Relaxed structures from a DFT study of interstitial H at the I2 stacking fault on (0001) in GaN (P63mc)

They can include metastable forms and reference structures, such as a clean host or a free molecule. Learned potentials proposed many of the starting structures, and made any amorphous part.

A guest at one site (Ga120HN120, charge +1), relaxed in r2SCAN:
241
Lattice="9.551 -5.5143 0 0 11.0286 0 -1.5918 -0.9191 25.9299" pbc="T T T"
Ga 4.779 -2.754 0.009
Ga 7.964 -2.755 0.008
Ga 0.005 0.004 0.008
Ga 3.186 0.003 0.007
Ga 6.371 0.002 0.006
Ga 1.595 2.759 0.007
Ga 4.779 2.76 0.006
Ga 7.964 2.76 0.007
Ga 0.004 5.517 0.009
Ga 3.186 5.518 0.006
Ga 6.371 5.518 0.007
Ga 1.596 8.276 0.008
N 4.777 -2.755 1.956
N 7.961 -2.756 1.955
N 0.002 0.002 1.955
N 3.185 0.002 1.955
N 6.369 0.001 1.954
N 1.593 2.759 1.955
N 4.777 2.759 1.954
N 7.961 2.759 1.955
N 0.001 5.516 1.956
N 3.185 5.516 1.954
N 6.369 5.516 1.955
N 1.593 8.274 1.955
Ga 6.369 -3.675 2.592
Ga 1.593 -0.917 2.593
Ga 4.777 -0.917 2.592
Ga 7.96 -0.918 2.592
Ga 0.001 1.84 2.593
Ga 3.185 1.84 2.592
Ga 6.369 1.839 2.591
Ga 1.593 4.597 2.592
Ga 4.776 4.597 2.591
Ga 7.96 4.597 2.591
Ga 0.001 7.354 2.592
Ga 3.185 7.354 2.592
N 6.367 -3.676 4.542
N 1.591 -0.919 4.544
N 4.775 -0.919 4.543
N 7.959 -0.919 4.543
N -0.001 1.838 4.544
N 3.183 1.838 4.544
N 6.366 1.838 4.543
N 1.591 4.596 4.543
N 4.774 4.596 4.543
N 7.958 4.595 4.543
N -0.001 7.353 4.542
N 3.183 7.353 4.543
Ga 4.775 -2.757 5.176
Ga 7.957 -2.757 5.176
Ga -0.002 0 5.177
Ga 3.183 0 5.176
Ga 6.367 0 5.177
Ga 1.59 2.758 5.176
Ga 4.775 2.758 5.176
Ga 7.958 2.757 5.175
Ga -0.001 5.515 5.176
Ga 3.183 5.515 5.177
Ga 6.366 5.515 5.175
Ga 1.59 8.271 5.176
N 4.774 -2.758 7.13
N 7.955 -2.759 7.13
N -0.005 -0.002 7.131
N 3.181 -0.002 7.131
N 6.366 -0.002 7.131
N 1.588 2.757 7.131
N 4.773 2.757 7.131
N 7.957 2.754 7.129
N -0.003 5.515 7.13
N 3.18 5.516 7.131
N 6.363 5.515 7.129
N 1.587 8.27 7.13
Ga 6.364 -3.677 7.764
Ga 1.587 -0.921 7.758
Ga 4.774 -0.921 7.759
Ga 7.959 -0.922 7.76
Ga -0.005 1.837 7.758
Ga 3.18 1.837 7.757
Ga 6.365 1.836 7.759
Ga 1.588 4.596 7.759
Ga 4.772 4.596 7.759
Ga 7.951 4.592 7.758
Ga -0.003 7.351 7.764
Ga 3.18 7.355 7.76
N 6.362 -3.679 9.723
N 1.583 -0.922 9.717
N 4.774 -0.922 9.718
N 7.962 -0.926 9.717
N -0.007 1.833 9.717
N 3.178 1.836 9.715
N 6.363 1.833 9.717
N 1.588 4.597 9.718
N 4.768 4.596 9.717
N 7.943 4.587 9.713
N -0.005 7.351 9.723
N 3.179 7.36 9.717
Ga -0.019 -0.01 10.326
Ga 3.178 -0.006 10.33
Ga 6.372 -0.009 10.333
Ga 1.583 2.757 10.33
Ga 4.773 2.757 10.332
Ga 3.178 5.524 10.333
Ga 4.772 -2.758 10.352
Ga 7.955 -2.761 10.351
Ga 7.952 2.752 10.351
Ga -0.003 5.513 10.352
Ga 6.359 5.512 10.351
Ga 1.585 8.271 10.351
N 4.771 -2.756 12.314
N 7.956 -2.763 12.314
N -0.038 -0.021 12.286
N 3.175 -0.003 12.3
N 6.382 -0.016 12.295
N 7.947 2.749 12.313
N 1.584 2.753 12.3
N 4.768 2.754 12.301
N -0.002 5.511 12.314
N 3.176 5.537 12.295
N 6.353 5.509 12.313
N 1.584 8.273 12.314
Ga 7.941 -4.6 12.948
Ga 3.178 -1.844 12.948
Ga 1.54 0.89 12.857
Ga 4.803 0.896 12.872
Ga -0.009 3.676 12.948
Ga 3.177 3.713 12.872
Ga 6.362 3.674 12.949
Ga -0.014 9.178 12.948
Ga 6.365 -1.848 12.952
Ga 7.96 0.915 12.951
Ga 1.582 6.438 12.952
Ga 4.771 6.437 12.951
N 7.949 -4.6 14.906
N 3.18 -1.84 14.909
N 6.359 -1.838 14.911
N 1.536 0.888 14.851
N 4.778 0.907 14.871
N 7.947 0.915 14.911
N -0.004 3.675 14.909
N 3.173 3.687 14.871
N 6.357 3.671 14.911
N 1.588 6.428 14.911
N 4.765 6.426 14.91
N -0.01 9.185 14.906
Ga 3.138 1.813 15.024
Ga 1.584 -0.944 15.55
Ga -0.027 1.845 15.55
Ga 6.359 -3.679 15.554
Ga 4.768 -0.931 15.561
Ga 7.952 -0.92 15.558
Ga 6.367 1.842 15.559
Ga 1.576 4.596 15.561
Ga 4.778 4.594 15.559
Ga 7.952 4.592 15.556
Ga -0.008 7.348 15.554
Ga 3.178 7.348 15.558
H 3.525 2.033 16.812
N 6.373 -3.675 17.504
N 1.598 -0.911 17.498
N 4.781 -0.913 17.512
N 7.965 -0.918 17.509
N 0.009 1.84 17.498
N 6.366 1.835 17.511
N 1.6 4.598 17.512
N 4.771 4.596 17.511
N 7.957 4.595 17.506
N 0.003 7.358 17.504
N 3.187 7.359 17.509
N 3.23 1.865 17.766
Ga 7.96 -4.596 18.154
Ga 3.188 -1.835 18.161
Ga 6.378 -1.844 18.158
Ga 1.561 0.902 18.171
Ga 7.972 0.921 18.158
Ga 0.004 3.68 18.161
Ga 6.368 3.678 18.165
Ga 1.592 6.447 18.158
Ga 4.783 6.445 18.158
Ga -0.001 9.193 18.154
Ga 4.857 0.874 18.254
Ga 3.185 3.77 18.253
N 7.969 -4.59 20.1
N 3.191 -1.832 20.106
N 6.374 -1.835 20.104
N 1.602 0.926 20.107
N 7.967 0.925 20.104
N 0.008 3.681 20.106
N 6.371 3.679 20.11
N 1.597 6.439 20.104
N 4.784 6.439 20.104
N 0.008 9.198 20.1
N 4.799 0.912 20.166
N 3.189 3.701 20.165
Ga 6.377 -3.673 20.754
Ga 1.599 -0.916 20.758
Ga 4.785 -0.933 20.779
Ga 7.965 -0.914 20.755
Ga 0.006 1.844 20.758
Ga 3.193 1.844 20.772
Ga 6.39 1.848 20.78
Ga 1.584 4.611 20.779
Ga 4.794 4.611 20.78
Ga 7.968 4.601 20.752
Ga 0.008 7.36 20.754
Ga 3.19 7.356 20.754
N 6.374 -3.673 22.699
N 1.598 -0.915 22.701
N 4.781 -0.921 22.716
N 7.964 -0.915 22.7
N 0.006 1.842 22.701
N 3.189 1.842 22.71
N 6.378 1.845 22.717
N 1.592 4.603 22.716
N 4.786 4.602 22.716
N 7.966 4.6 22.698
N 0.006 7.358 22.699
N 3.189 7.356 22.7
Ga 7.965 -4.592 23.346
Ga 0.005 9.195 23.346
Ga 3.186 -1.837 23.352
Ga 6.376 -1.837 23.352
Ga 1.596 0.922 23.35
Ga 4.783 0.922 23.352
Ga 7.969 0.922 23.352
Ga 0.002 3.679 23.352
Ga 3.189 3.683 23.352
Ga 6.378 3.683 23.357
Ga 1.596 6.442 23.352
Ga 4.782 6.442 23.352
N 7.963 -4.593 25.292
N 3.186 -1.836 25.296
N 6.373 -1.836 25.296
N 1.595 0.922 25.295
N 4.78 0.922 25.296
N 7.965 0.921 25.296
N 0.003 3.678 25.296
N 3.187 3.68 25.296
N 6.373 3.68 25.3
N 1.596 6.438 25.296
N 4.779 6.439 25.296
N 0.003 9.194 25.292

A guest at one site (Ga120HN120, charge +1), relaxed in r2SCAN:
241
Lattice="9.551 -5.5143 0 0 11.0286 0 -1.5918 -0.9191 25.9299" pbc="T T T"
N 4.777 -2.758 1.945
N 6.368 0 1.945
N 4.775 2.757 1.945
N 0 5.515 1.945
N 3.184 5.514 1.945
N 7.961 -2.757 1.952
N 0 0 1.964
N 3.183 -0.001 1.952
N 1.591 2.757 1.952
N 7.959 2.758 1.952
N 6.368 5.513 1.952
N 1.593 8.272 1.952
Ga 6.366 -3.675 2.576
Ga 1.597 -0.922 2.578
Ga 4.779 -0.921 2.575
Ga 7.96 -0.915 2.575
Ga 0 1.844 2.578
Ga 3.186 1.839 2.576
Ga 6.364 1.836 2.575
Ga 1.592 4.599 2.575
Ga 4.773 4.593 2.575
Ga 7.955 4.592 2.578
Ga 0 7.35 2.576
Ga 3.187 7.351 2.575
N 6.366 -3.675 4.535
N 4.778 -0.921 4.533
N 7.961 -0.916 4.533
N 3.186 1.839 4.535
N 6.365 1.838 4.533
N 1.591 4.598 4.533
N 4.774 4.593 4.533
N 0 7.35 4.535
N 3.187 7.352 4.533
N 1.592 -0.919 4.562
N 0 1.838 4.562
N 7.96 4.595 4.562
Ga 0 0 5.092
Ga 4.774 -2.756 5.173
Ga 7.946 -2.747 5.165
Ga 3.2 0.007 5.165
Ga 6.368 0 5.166
Ga 7.958 2.74 5.165
Ga 1.606 2.768 5.165
Ga 4.778 2.758 5.172
Ga 0 5.512 5.172
Ga 3.184 5.514 5.166
Ga 6.352 5.521 5.165
Ga 1.594 8.254 5.165
N 4.777 -2.758 7.128
N 7.94 -2.736 7.12
N 3.212 0.006 7.12
N 6.368 0 7.121
N 7.951 2.729 7.12
N 1.612 2.778 7.12
N 4.775 2.756 7.128
N 0 5.516 7.128
N 3.184 5.514 7.121
N 6.34 5.521 7.12
N 1.601 8.243 7.12
N 0 -0.001 7.217
Ga 6.362 -3.673 7.78
Ga 1.723 -0.995 7.764
Ga 4.799 -0.925 7.776
Ga 7.953 -0.896 7.776
Ga 3.189 1.841 7.78
Ga 6.351 1.821 7.776
Ga 0 1.991 7.763
Ga 7.829 4.519 7.764
Ga 1.599 4.619 7.776
Ga 4.753 4.589 7.776
Ga 0 7.346 7.78
Ga 3.201 7.335 7.776
H 0.001 0.003 8.242
N 6.368 -3.677 9.723
N 1.591 -0.918 9.708
N 4.776 -0.92 9.723
N 7.96 -0.919 9.723
N 0 1.836 9.708
N 3.184 1.838 9.724
N 6.367 1.838 9.723
N 1.592 4.596 9.723
N 4.775 4.595 9.723
N 7.961 4.596 9.708
N 0 7.353 9.723
N 3.185 7.352 9.723
Ga 4.775 -2.757 10.373
Ga 7.955 -2.755 10.374
Ga 0 0 10.413
Ga 3.189 0.003 10.374
Ga 6.368 0 10.375
Ga 1.597 2.76 10.374
Ga 4.777 2.757 10.373
Ga 7.96 2.751 10.374
Ga 0 5.513 10.373
Ga 3.184 5.514 10.375
Ga 6.363 5.517 10.374
Ga 1.592 8.266 10.374
N 4.776 -2.758 12.319
N 7.961 -2.758 12.318
N 0 0 12.332
N 3.183 -0.001 12.318
N 6.368 0 12.32
N 1.591 2.756 12.318
N 4.775 2.757 12.319
N 7.96 2.758 12.318
N 0 5.515 12.319
N 3.184 5.514 12.32
N 6.369 5.513 12.318
N 1.592 8.273 12.318
Ga 7.953 -4.592 12.975
Ga 3.185 -1.839 12.969
Ga 6.367 -1.838 12.969
Ga 1.598 0.922 12.975
Ga 4.776 0.919 12.969
Ga 7.959 0.918 12.969
Ga 0 3.677 12.969
Ga 3.184 3.676 12.969
Ga 6.367 3.675 12.969
Ga 1.592 6.433 12.969
Ga 4.775 6.433 12.969
Ga 0 9.183 12.975
N 7.959 -4.595 14.918
N 3.184 -1.838 14.915
N 6.368 -1.839 14.915
N 1.592 0.919 14.918
N 4.775 0.919 14.915
N 7.96 0.919 14.915
N 0 3.676 14.915
N 3.184 3.676 14.915
N 6.368 3.676 14.915
N 1.592 6.434 14.915
N 4.776 6.433 14.915
N 0 9.19 14.918
Ga 6.367 -3.676 15.566
Ga 1.593 -0.92 15.566
Ga 4.776 -0.919 15.564
Ga 7.959 -0.919 15.564
Ga 0 1.839 15.566
Ga 3.185 1.838 15.566
Ga 6.367 1.838 15.564
Ga 1.592 4.595 15.564
Ga 4.776 4.595 15.564
Ga 7.959 4.595 15.565
Ga 0 7.351 15.566
Ga 3.184 7.352 15.564
N 6.368 -3.676 17.512
N 1.592 -0.919 17.512
N 4.776 -0.919 17.512
N 7.959 -0.919 17.511
N 0 1.838 17.512
N 3.184 1.838 17.512
N 6.368 1.838 17.511
N 1.592 4.595 17.512
N 4.776 4.595 17.511
N 7.959 4.595 17.512
N 0 7.352 17.512
N 3.184 7.352 17.511
Ga 7.959 -4.596 18.155
Ga 3.184 -1.838 18.154
Ga 6.368 -1.838 18.154
Ga 1.592 0.919 18.155
Ga 4.776 0.919 18.154
Ga 7.959 0.919 18.154
Ga 0 3.676 18.154
Ga 3.184 3.676 18.154
Ga 6.367 3.676 18.154
Ga 1.592 6.433 18.154
Ga 4.776 6.433 18.154
Ga 0 9.19 18.155
N 7.96 -4.596 20.105
N 3.184 -1.838 20.105
N 6.368 -1.838 20.105
N 1.592 0.919 20.105
N 4.776 0.919 20.105
N 7.959 0.919 20.105
N 0 3.676 20.105
N 3.184 3.676 20.105
N 6.368 3.676 20.105
N 1.592 6.433 20.105
N 4.776 6.433 20.105
N 0 9.19 20.105
Ga 6.368 -3.677 20.743
Ga 1.592 -0.919 20.743
Ga 4.776 -0.919 20.743
Ga 7.959 -0.919 20.743
Ga 0 1.838 20.743
Ga 3.184 1.838 20.743
Ga 6.368 1.838 20.743
Ga 1.592 4.595 20.743
Ga 4.776 4.595 20.743
Ga 7.959 4.595 20.744
Ga 0 7.352 20.743
Ga 3.184 7.352 20.743
N 6.368 -3.677 22.697
N 1.591 -0.919 22.697
N 4.776 -0.919 22.697
N 7.959 -0.919 22.697
N 0 1.837 22.697
N 3.184 1.838 22.697
N 6.368 1.839 22.697
N 1.592 4.595 22.697
N 4.777 4.595 22.697
N 7.959 4.595 22.698
N 0 7.353 22.697
N 3.184 7.352 22.697
Ga 7.96 -4.596 23.333
Ga 3.184 -1.838 23.331
Ga 6.368 -1.839 23.331
Ga 1.592 0.919 23.332
Ga 4.776 0.919 23.331
Ga 7.96 0.919 23.332
Ga 0 3.676 23.331
Ga 3.184 3.676 23.331
Ga 6.368 3.676 23.333
Ga 1.592 6.433 23.331
Ga 4.776 6.433 23.332
Ga 0 9.191 23.333
N 7.96 -4.597 25.292
N 3.183 -1.838 25.287
N 6.368 -1.839 25.287
N 1.591 0.918 25.289
N 4.777 0.919 25.287
N 7.96 0.92 25.289
N 0 3.675 25.287
N 3.185 3.677 25.287
N 6.369 3.677 25.292
N 1.591 6.434 25.287
N 4.777 6.433 25.289
N -0.001 9.191 25.292
Ga 3.184 -3.676 25.917
Ga 6.368 -3.676 25.92
Ga -1.592 -0.919 25.924
Ga 1.592 -0.919 25.92
Ga 4.776 -0.919 25.917
Ga 0 1.838 25.92
Ga 3.184 1.838 25.917
Ga 6.367 1.838 25.92
Ga -1.592 4.595 25.917
Ga 1.592 4.595 25.917
Ga 4.776 4.595 25.92
Ga 0.001 7.352 25.92

A guest at one site (Ga120HN120, charge +1), relaxed in r2SCAN:
241
Lattice="9.551 -5.5143 0 0 11.0286 0 -1.5918 -0.9191 25.9299" pbc="T T T"
N 4.781 -2.755 1.947
N 7.964 -2.754 1.948
N 0.005 0.003 1.948
N 6.374 0.002 1.946
N 7.966 2.761 1.947
N 0.004 5.518 1.947
N 3.188 5.519 1.946
N 6.374 5.518 1.947
N 1.597 8.274 1.948
N 3.189 0.003 1.951
N 1.597 2.76 1.951
N 4.781 2.761 1.951
Ga 6.373 -3.672 2.58
Ga 1.595 -0.917 2.579
Ga 4.783 -0.917 2.577
Ga 7.965 -0.916 2.58
Ga 0.003 1.84 2.579
Ga 3.189 1.841 2.579
Ga 6.377 1.84 2.574
Ga 1.597 4.601 2.577
Ga 4.781 4.603 2.574
Ga 7.965 4.599 2.581
Ga 0.006 7.356 2.58
Ga 3.189 7.357 2.58
N 6.375 -3.671 4.539
N 1.596 -0.917 4.538
N 4.786 -0.918 4.535
N 7.967 -0.915 4.539
N 0.004 1.841 4.539
N 3.192 1.843 4.545
N 6.381 1.839 4.533
N 1.598 4.604 4.536
N 4.783 4.607 4.533
N 7.967 4.6 4.541
N 0.008 7.357 4.539
N 3.19 7.357 4.539
Ga 4.797 2.77 5.139
Ga 4.783 -2.755 5.169
Ga 7.964 -2.752 5.17
Ga 0.007 0.004 5.172
Ga 3.192 -0.007 5.153
Ga 6.375 0.002 5.167
Ga 1.59 2.768 5.153
Ga 7.97 2.762 5.168
Ga 0.005 5.52 5.17
Ga 3.189 5.521 5.167
Ga 6.377 5.521 5.168
Ga 1.599 8.274 5.169
N 4.782 -2.754 7.13
N 7.967 -2.752 7.131
N 0.011 0.007 7.136
N 3.197 0.003 7.121
N 6.374 0.003 7.129
N 1.601 2.767 7.122
N 4.813 2.779 7.108
N 7.969 2.763 7.129
N 0.006 5.519 7.13
N 3.189 5.519 7.129
N 6.377 5.52 7.129
N 1.6 8.276 7.131
Ga 3.23 1.864 7.614
Ga 6.375 -3.672 7.762
Ga 1.601 -0.921 7.76
Ga 4.787 -0.92 7.76
Ga 7.967 -0.915 7.764
Ga 0.003 1.847 7.76
Ga 6.386 1.837 7.753
Ga 1.597 4.606 7.761
Ga 4.784 4.612 7.753
Ga 7.967 4.6 7.764
Ga 0.007 7.357 7.762
Ga 3.191 7.357 7.764
H 2.219 1.287 9.351
N 6.37 -3.69 9.719
N 1.606 -0.911 9.728
N 4.801 -0.941 9.722
N 7.962 -0.92 9.722
N 0.014 1.847 9.728
N 3.068 1.771 9.676
N 6.343 1.83 9.715
N 1.585 4.629 9.722
N 4.756 4.579 9.715
N 7.96 4.596 9.721
N -0.011 7.362 9.719
N 3.184 7.356 9.722
Ga 4.785 -2.783 10.37
Ga 7.949 -2.759 10.366
Ga 3.234 -0.13 10.442
Ga -0.004 -0.002 10.375
Ga 6.378 -0.009 10.372
Ga 4.828 2.788 10.384
Ga 7.956 2.762 10.364
Ga 1.504 2.868 10.444
Ga -0.018 5.536 10.37
Ga 3.181 5.529 10.372
Ga 6.37 5.51 10.364
Ga 1.585 8.264 10.366
N 4.771 -2.763 12.319
N 7.953 -2.761 12.317
N -0.005 -0.002 12.319
N 3.183 -0.013 12.348
N 6.363 -0.003 12.318
N 4.749 2.742 12.302
N 1.58 2.764 12.349
N 7.947 2.754 12.313
N -0.008 5.514 12.319
N 3.179 5.513 12.319
N 6.358 5.506 12.313
N 1.585 8.268 12.317
Ga 7.951 -4.599 12.968
Ga 3.178 -1.863 12.99
Ga 6.361 -1.843 12.971
Ga 1.58 0.913 12.976
Ga 4.779 0.908 12.982
Ga 7.953 0.919 12.972
Ga -0.025 3.684 12.99
Ga 3.176 3.685 12.982
Ga 6.362 3.673 12.968
Ga 1.584 6.431 12.971
Ga 4.772 6.429 12.972
Ga -0.008 9.186 12.968
N 7.953 -4.599 14.913
N 3.178 -1.845 14.926
N 6.362 -1.84 14.916
N 1.587 0.916 14.917
N 4.771 0.918 14.919
N 7.954 0.918 14.916
N -0.009 3.675 14.926
N 3.18 3.674 14.919
N 6.358 3.671 14.909
N 1.587 6.43 14.916
N 4.771 6.43 14.916
N -0.006 9.187 14.913
Ga 6.363 -3.678 15.567
Ga 1.584 -0.923 15.569
Ga 4.771 -0.923 15.571
Ga 7.95 -0.919 15.573
Ga -0.007 1.834 15.569
Ga 3.178 1.835 15.57
Ga 6.364 1.836 15.57
Ga 1.586 4.594 15.571
Ga 4.772 4.594 15.57
Ga 7.953 4.592 15.563
Ga -0.004 7.35 15.567
Ga 3.179 7.345 15.573
N 6.364 -3.678 17.511
N 1.588 -0.921 17.512
N 4.772 -0.92 17.513
N 7.955 -0.92 17.515
N -0.004 1.836 17.512
N 3.18 1.836 17.513
N 6.364 1.837 17.513
N 1.589 4.593 17.513
N 4.773 4.593 17.513
N 7.955 4.593 17.508
N 3.18 7.349 17.515
N -0.003 7.351 17.511
Ga 7.955 -4.598 18.157
Ga 3.18 -1.84 18.158
Ga 6.364 -1.84 18.16
Ga 1.588 0.917 18.158
Ga 4.772 0.918 18.159
Ga 7.956 0.918 18.159
Ga -0.004 3.674 18.158
Ga 3.181 3.675 18.159
Ga 6.365 3.675 18.159
Ga 1.588 6.432 18.16
Ga 4.773 6.432 18.159
Ga -0.004 9.189 18.157
N 7.958 -4.596 20.104
N 3.182 -1.838 20.105
N 6.366 -1.839 20.106
N 1.591 0.919 20.105
N 4.774 0.919 20.105
N 7.958 0.919 20.105
N -0.001 3.676 20.105
N 3.183 3.676 20.105
N 6.366 3.676 20.105
N 1.59 6.433 20.106
N 4.775 6.433 20.105
N -0.002 9.19 20.104
Ga 6.367 -3.677 20.747
Ga 1.59 -0.919 20.747
Ga 4.774 -0.919 20.747
Ga 7.958 -0.919 20.747
Ga -0.001 1.838 20.747
Ga 3.183 1.838 20.747
Ga 6.366 1.838 20.747
Ga 1.591 4.595 20.747
Ga 4.775 4.595 20.747
Ga 7.958 4.595 20.747
Ga -0.001 7.353 20.747
Ga 3.183 7.352 20.747
N 6.369 -3.676 22.697
N 1.593 -0.918 22.697
N 4.776 -0.918 22.697
N 7.96 -0.918 22.696
N 0.001 1.839 22.697
N 3.184 1.839 22.697
N 6.368 1.839 22.697
N 1.593 4.596 22.697
N 4.776 4.596 22.697
N 7.96 4.596 22.697
N 0.001 7.354 22.697
N 3.185 7.353 22.696
Ga 7.961 -4.594 23.335
Ga 3.185 -1.837 23.335
Ga 6.369 -1.837 23.334
Ga 1.593 0.92 23.335
Ga 4.777 0.92 23.335
Ga 7.96 0.92 23.335
Ga 0.001 3.677 23.335
Ga 3.185 3.677 23.335
Ga 6.369 3.677 23.335
Ga 1.593 6.434 23.334
Ga 4.777 6.434 23.335
Ga 0.001 9.192 23.335
N 7.963 -4.593 25.288
N 3.186 -1.836 25.288
N 6.371 -1.836 25.287
N 1.595 0.921 25.289
N 4.779 0.921 25.288
N 7.963 0.921 25.287
N 0.003 3.678 25.288
N 3.187 3.678 25.288
N 6.371 3.678 25.287
N 1.595 6.436 25.287
N 4.779 6.436 25.287
N 0.003 9.193 25.288
Ga 3.187 -3.675 25.922
Ga 6.37 -3.674 25.922
Ga -1.589 -0.917 25.922
Ga 1.595 -0.917 25.923
Ga 4.779 -0.917 25.921
Ga 0.003 1.84 25.923
Ga 3.187 1.84 25.923
Ga 6.372 1.841 25.921
Ga -1.589 4.598 25.922
Ga 1.595 4.598 25.921
Ga 4.78 4.598 25.921
Ga 0.003 7.354 25.922
